Relaxed structures from a DFT study of Ga on Zn's site at the I1 stacking fault on (0001) in ZnO (P63mc)

They can include metastable forms and reference structures, such as a clean host or a free molecule. Learned potentials proposed many of the starting structures, and made any amorphous part.

A guest at one site (GaO108Zn107, charge +1), relaxed in r2SCAN:
216
Lattice="9.7068 -5.6042 0 0 11.2085 0 -1.6178 0.934 23.4646" pbc="T T T"
Zn 3.236 -0.024 0.004
Zn 6.478 -0.005 0.001
Zn 1.599 2.813 0.004
Zn 4.874 2.813 0.004
Zn 3.236 5.611 0.001
Zn 9.701 5.6 0.001
O 4.854 -2.799 1.962
O 8.093 -2.803 1.962
O 0.002 0 1.966
O 3.237 0.01 1.955
O 6.471 0 1.966
O 1.628 2.797 1.955
O 4.846 2.797 1.955
O 8.088 2.801 1.962
O 0.004 5.603 1.962
O 3.237 5.603 1.966
O 6.47 5.603 1.962
O 1.619 8.409 1.962
Zn 6.472 -3.736 2.606
Zn 1.619 -0.934 2.609
Zn 4.855 -0.934 2.609
Zn 8.091 -0.935 2.607
Zn 0.001 1.868 2.609
Zn 3.237 1.868 2.626
Zn 6.472 1.868 2.609
Zn 1.619 4.67 2.609
Zn 4.854 4.67 2.609
Zn 8.089 4.669 2.607
Zn 0.001 7.472 2.606
Zn 3.237 7.474 2.607
O 6.472 -3.735 4.575
O 1.621 -0.932 4.576
O 4.852 -0.932 4.576
O 8.09 -0.933 4.576
O 0.003 1.87 4.576
O 3.237 1.869 4.585
O 6.47 1.87 4.576
O 1.619 4.669 4.576
O 4.854 4.669 4.576
O 8.09 4.671 4.576
O 0.001 7.473 4.575
O 3.237 7.473 4.576
Zn 4.854 -2.801 5.214
Zn 8.09 -2.801 5.215
Zn 0.001 0.001 5.215
Zn 3.237 -0.001 5.223
Zn 6.472 0.001 5.215
Zn 1.617 2.804 5.223
Zn 4.856 2.804 5.223
Zn 8.09 2.803 5.214
Zn 0.001 5.605 5.215
Zn 3.237 5.605 5.215
Zn 6.472 5.605 5.214
Zn 1.619 8.407 5.214
O 4.853 -2.801 7.187
O 8.09 -2.801 7.187
O 0 0.001 7.188
O 3.235 0.001 7.193
O 6.471 0.001 7.187
O 1.618 2.803 7.193
O 4.853 2.803 7.193
O 8.089 2.803 7.187
O 0 5.605 7.187
O 3.235 5.605 7.188
O 6.471 5.605 7.187
O 1.618 8.408 7.187
Zn 6.471 -3.735 7.819
Zn 1.617 -0.934 7.822
Zn 4.854 -0.933 7.822
Zn 8.089 -0.933 7.82
Zn -0.001 1.869 7.823
Zn 3.235 1.869 7.825
Zn 6.472 1.869 7.822
Zn 1.618 4.672 7.823
Zn 4.853 4.673 7.822
Zn 8.089 4.671 7.819
Zn 0 7.473 7.819
Zn 3.235 7.474 7.819
O 6.471 -3.735 9.797
O 1.617 -0.934 9.799
O 4.852 -0.933 9.798
O 8.088 -0.933 9.797
O -0.001 1.869 9.8
O 3.234 1.869 9.802
O 6.47 1.869 9.798
O 1.617 4.67 9.8
O 4.853 4.671 9.799
O 8.089 4.671 9.797
O -0.001 7.472 9.797
O 3.235 7.472 9.797
Zn 4.852 -2.802 10.423
Zn 8.088 -2.801 10.425
Zn -0.001 0.001 10.425
Zn 3.234 0 10.425
Zn 6.47 0.001 10.425
Zn 1.616 2.803 10.429
Zn 4.853 2.803 10.425
Zn 8.089 2.803 10.423
Zn -0.001 5.605 10.425
Zn 3.235 5.605 10.425
Zn 6.471 5.606 10.424
Zn 1.617 8.406 10.424
O 8.088 -2.802 12.412
O -0.001 0 12.413
O 3.233 0 12.413
O 6.469 0 12.412
O 1.616 2.802 12.417
O 4.851 2.802 12.413
O 8.088 2.802 12.41
O -0.002 5.603 12.412
O 3.234 5.603 12.413
O 6.471 5.604 12.412
O 1.616 8.404 12.412
O 4.852 8.406 12.41
Zn 8.088 -4.67 13.031
Zn 6.469 -1.869 13.029
Zn 1.616 0.933 13.034
Zn 4.851 0.934 13.031
Zn 8.087 0.934 13.029
Zn -0.003 3.736 13.034
Zn 3.235 3.736 13.034
Zn 6.47 3.736 13.029
Zn 1.616 6.537 13.031
Zn 4.852 6.538 13.028
Zn -0.002 9.34 13.029
Zn 3.234 9.34 13.029
O 8.088 -4.671 15.019
O 3.234 -1.868 15.015
O 6.47 -1.871 15.015
O 1.616 0.932 15.024
O 4.85 0.933 15.019
O 8.089 0.932 15.015
O -0.002 3.735 15.024
O 3.234 3.735 15.024
O 6.468 3.734 15.015
O 1.616 6.535 15.019
O 4.85 6.537 15.015
O -0.002 9.341 15.015
Zn 8.084 -2.804 15.631
Zn 3.236 -0.004 15.631
Zn 6.47 -0.002 15.624
Zn 1.616 2.801 15.626
Zn 4.854 2.8 15.631
Zn 8.087 2.801 15.626
Zn -0.003 5.605 15.631
Zn 3.235 5.605 15.631
Zn 6.468 5.602 15.624
Zn 1.616 8.406 15.624
Zn 4.852 8.405 15.626
Zn -0.004 11.205 15.631
O 8.091 -2.801 17.627
O 0.003 0 17.627
O 3.23 0 17.627
O 6.47 -0.001 17.611
O 1.617 2.801 17.63
O 4.849 2.803 17.626
O 8.088 2.801 17.614
O -0.002 5.598 17.627
O 3.235 5.599 17.626
O 6.471 5.603 17.611
O 1.617 8.404 17.611
O 4.852 8.405 17.614
Zn 6.465 -1.866 18.227
Zn 1.617 0.928 18.206
Zn 4.857 0.93 18.227
Zn 8.083 0.935 18.227
Zn -0.005 3.737 18.206
Zn 3.238 3.737 18.206
Zn 6.475 3.738 18.227
Zn 1.617 6.542 18.227
Zn 4.858 6.539 18.227
Zn 8.083 6.534 18.227
Zn -0.001 9.333 18.227
Zn 3.234 9.333 18.227
O 8.094 -4.669 20.212
O 3.229 -1.86 20.213
O 6.482 -1.869 20.212
O 4.848 0.935 20.212
O 8.094 0.923 20.212
O 1.618 1.031 20.249
O 0.085 3.686 20.249
O 3.15 3.686 20.249
O 6.459 3.735 20.212
O 1.618 6.531 20.212
O 4.848 6.527 20.213
O 0.006 9.349 20.212
Zn 6.47 0 20.847
Ga 1.618 2.801 20.845
Zn 8.089 2.801 20.838
Zn 6.472 5.604 20.847
Zn 1.618 8.403 20.847
Zn 4.853 8.405 20.838
Zn 8.068 -2.816 20.851
Zn 3.256 -0.013 20.851
Zn 4.873 2.789 20.851
Zn 0 5.626 20.851
Zn 3.235 5.627 20.851
Zn -0.021 11.196 20.851
O 1.618 2.801 22.715
O 4.854 -2.803 22.811
O 8.097 -2.805 22.815
O 0.003 0.006 22.815
O 3.234 0.006 22.815
O 6.474 -0.002 22.818
O 4.847 2.8 22.815
O 8.09 2.801 22.811
O 0.006 5.598 22.815
O 3.231 5.598 22.815
O 6.47 5.602 22.818
O 1.619 8.407 22.818
Zn 3.239 -1.871 23.459
Zn 6.469 -1.87 23.459
Zn 6.475 3.734 23.459
Zn -1.618 6.54 23.459
Zn 4.855 6.541 23.459
Zn -0.001 9.338 23.459

A guest at one site (GaO108Zn107, charge +1), relaxed in r2SCAN:
216
Lattice="9.7068 -5.6042 0 0 11.2085 0 -1.6178 0.934 23.4646" pbc="T T T"
O 0.001 0 1.856
O 4.852 -2.801 1.959
O 8.092 -2.809 1.956
O 3.229 0.002 1.956
O 6.472 0 1.952
O 1.616 2.795 1.956
O 4.855 2.803 1.959
O 8.095 2.808 1.956
O 0.001 5.603 1.959
O 3.236 5.604 1.952
O 6.479 5.606 1.956
O 1.613 8.412 1.956
Zn 6.465 -3.732 2.607
Zn 1.638 -0.945 2.61
Zn 4.857 -0.933 2.6
Zn 8.087 -0.932 2.6
Zn 0.001 1.891 2.61
Zn 3.243 1.872 2.607
Zn 6.471 1.865 2.6
Zn 1.621 4.672 2.6
Zn 4.851 4.671 2.6
Zn 8.07 4.659 2.61
Zn 0.001 7.465 2.607
Zn 3.237 7.469 2.6
O 6.472 -3.737 4.571
O 1.609 -0.929 4.56
O 4.851 -0.933 4.567
O 8.089 -0.937 4.567
O 0 1.857 4.56
O 3.235 1.867 4.571
O 6.473 1.869 4.567
O 1.618 4.667 4.568
O 4.856 4.671 4.567
O 8.098 4.675 4.56
O 0 7.473 4.571
O 3.233 7.474 4.567
Zn 4.852 -2.802 5.212
Zn 8.089 -2.803 5.214
Zn 0 0 5.232
Zn 3.236 0 5.214
Zn 6.471 0 5.211
Zn 1.618 2.802 5.214
Zn 4.855 2.803 5.212
Zn 8.089 2.802 5.214
Zn 0 5.603 5.212
Zn 3.236 5.604 5.211
Zn 6.471 5.604 5.214
Zn 1.617 8.406 5.214
O 4.853 -2.803 7.181
O 8.09 -2.804 7.181
O -0.001 0 7.192
O 3.232 -0.002 7.181
O 6.47 -0.001 7.18
O 1.615 2.8 7.181
O 4.852 2.802 7.181
O 8.088 2.804 7.181
O -0.001 5.604 7.181
O 3.235 5.604 7.18
O 6.472 5.603 7.181
O 1.617 8.408 7.181
Zn 6.47 -3.737 7.821
Zn 1.618 -0.936 7.828
Zn 4.853 -0.934 7.82
Zn 8.088 -0.935 7.82
Zn -0.001 1.87 7.828
Zn 3.235 1.868 7.82
Zn 6.47 1.867 7.82
Zn 1.617 4.67 7.82
Zn 4.852 4.67 7.82
Zn 8.086 4.669 7.829
Zn -0.001 7.472 7.82
Zn 3.235 7.472 7.82
O 4.852 -0.934 9.793
O 8.088 -0.935 9.793
O -0.001 1.868 9.799
O 3.235 1.868 9.793
O 6.471 1.867 9.793
O 1.617 4.669 9.793
O 4.853 4.67 9.793
O 8.088 4.67 9.799
O -0.001 7.472 9.793
O 3.234 7.472 9.793
O 6.47 7.472 9.793
O 1.616 10.274 9.799
Zn 8.087 -2.802 10.43
Zn 3.235 0 10.429
Zn 6.47 -0.001 10.427
Zn 1.618 2.802 10.429
Zn 4.853 2.802 10.427
Zn 8.088 2.8 10.429
Zn -0.001 5.603 10.427
Zn 3.235 5.604 10.427
Zn 6.469 5.605 10.43
Zn 1.616 8.405 10.429
Zn 4.852 8.406 10.427
Zn -0.002 11.208 10.433
O 8.087 -2.803 12.412
O 3.234 0 12.411
O 6.47 -0.001 12.41
O 1.617 2.802 12.411
O 4.853 2.802 12.409
O 8.088 2.801 12.412
O -0.001 5.603 12.409
O 3.235 5.604 12.41
O 6.47 5.605 12.412
O 1.616 8.406 12.411
O 4.852 8.406 12.41
O -0.002 11.208 12.414
Zn 6.469 -1.869 13.037
Zn 1.616 0.934 13.038
Zn 4.853 0.934 13.035
Zn 8.088 0.933 13.036
Zn -0.001 3.735 13.037
Zn 3.235 3.736 13.036
Zn 6.47 3.736 13.037
Zn 1.616 6.537 13.035
Zn 4.852 6.538 13.037
Zn 8.087 6.538 13.042
Zn -0.002 9.34 13.038
Zn 3.234 9.34 13.036
O 8.088 -4.671 15.025
O 3.235 -1.869 15.019
O 6.471 -1.869 15.019
O 1.616 0.933 15.02
O 4.853 0.934 15.017
O 8.088 0.934 15.019
O -0.002 3.735 15.019
O 3.234 3.735 15.019
O 6.471 3.737 15.019
O 1.617 6.538 15.017
O 4.853 6.538 15.019
O -0.001 9.341 15.02
Zn 4.853 -2.803 15.638
Zn 8.088 -2.802 15.641
Zn 0 -0.001 15.641
Zn 3.235 0 15.635
Zn 6.47 -0.001 15.635
Zn 1.616 2.802 15.637
Zn 4.853 2.802 15.635
Zn 8.088 2.802 15.637
Zn -0.001 5.603 15.635
Zn 3.235 5.604 15.635
Zn 6.469 5.603 15.641
Zn 1.617 8.405 15.635
O 4.855 -2.803 17.625
O 8.089 -2.802 17.63
O 0 0 17.63
O 3.235 0.001 17.621
O 6.47 -0.002 17.621
O 1.616 2.801 17.625
O 4.855 2.802 17.621
O 8.089 2.803 17.625
O 0 5.603 17.621
O 3.236 5.605 17.621
O 6.471 5.604 17.63
O 1.616 8.406 17.621
Zn 8.089 -4.67 18.232
Zn 3.234 -1.868 18.23
Zn 6.469 -1.866 18.237
Zn 1.62 0.934 18.237
Zn 4.853 0.934 18.232
Zn 8.089 0.933 18.23
Zn 0.002 3.738 18.237
Zn 3.237 3.737 18.23
Zn 6.47 3.733 18.237
Zn 1.618 6.538 18.232
Zn 4.851 6.539 18.237
Zn 0.001 9.338 18.237
O 8.09 -4.67 20.236
O 3.237 -1.869 20.217
O 6.476 -1.87 20.233
O 1.615 0.931 20.233
O 4.854 0.934 20.22
O 8.09 0.935 20.217
O -0.004 3.735 20.233
O 3.236 3.736 20.217
O 6.471 3.74 20.233
O 1.618 6.538 20.22
O 4.857 6.535 20.233
O 0.001 9.344 20.233
Zn 4.849 -2.8 20.833
Zn 8.09 -2.798 20.813
Zn 0.004 -0.002 20.812
Zn 3.241 -0.003 20.833
Zn 6.472 0.006 20.833
Zn 1.623 2.805 20.833
Zn 4.849 2.8 20.833
Zn 8.09 2.796 20.833
Zn 0 5.61 20.833
Zn 3.231 5.601 20.833
Zn 6.468 5.602 20.812
Zn 1.624 8.404 20.833
O 4.859 -2.805 22.818
O 3.225 0 22.818
O 6.478 -0.01 22.818
O 1.613 2.799 22.818
O 4.86 2.812 22.818
O 8.09 2.808 22.818
O -0.005 5.595 22.818
O 3.248 5.604 22.818
O 1.613 8.417 22.818
O 8.09 -2.9 22.855
O -0.084 0.049 22.855
O 6.557 5.653 22.855
Zn 4.854 0.934 23.444
Zn 1.619 6.538 23.444
Zn 3.238 -1.869 23.453
Zn 6.451 -1.856 23.457
Ga -1.617 0.934 23.451
Zn 1.639 0.946 23.457
Zn 0.021 3.748 23.457
Zn 3.235 3.735 23.453
Zn 6.472 3.713 23.457
Zn -1.617 6.54 23.453
Zn 4.834 6.55 23.457
Zn 0.001 9.317 23.457
